Relaxed crystal structures

LiNbO3 (Pnma), relaxed in r2SCAN:
{"group": "Pnma", "cell": {"a": 5.096, "b": 8.482, "c": 4.704}, "sites": [["Li", "4a", 0, 0, 0], ["Nb", "4c", 0.0501, 0.25, 0.4435], ["O", "4c", 0.3976, 0.25, 0.6927], ["O", "8d", 0.2032, 0.6019, 0.7076]]}

NaTaO3 (Pnma), relaxed in r2SCAN:
{"group": "Pnma", "cell": {"a": 5.145, "b": 10.541, "c": 4.724}, "sites": [["Na", "4a", 0, 0, 0], ["Ta", "4c", 0.0242, 0.25, 0.4359], ["O", "4c", 0.335, 0.25, 0.7152], ["O", "8d", 0.229, 0.6306, 0.7248]]}

NaNbO3 (Pnma), relaxed in r2SCAN:
{"group": "Pnma", "cell": {"a": 5.194, "b": 10.51, "c": 4.723}, "sites": [["Na", "4a", 0, 0, 0], ["Nb", "4c", 0.0162, 0.25, 0.4328], ["O", "4c", 0.3549, 0.25, 0.7158], ["O", "8d", 0.2314, 0.6302, 0.7281]]}

KTaO3 (Pnma), relaxed in r2SCAN:
{"group": "Pnma", "cell": {"a": 5.185, "b": 12.373, "c": 4.724}, "sites": [["K", "4a", 0, 0, 0], ["Ta", "4c", 0.0166, 0.25, 0.4338], ["O", "4c", 0.3211, 0.25, 0.7224], ["O", "8d", 0.2333, 0.6481, 0.7299]]}

NaNbO3 (R3c), relaxed in HSEsol:
{"group": "R3c", "cell": {"a": 5.446, "c": 13.63}, "sites": [["Na", "6a", 0, 0, 0], ["Nb", "6a", 0, 0, 0.2407], ["O", "18b", 0.1033, 0.3368, 0.3088]]}
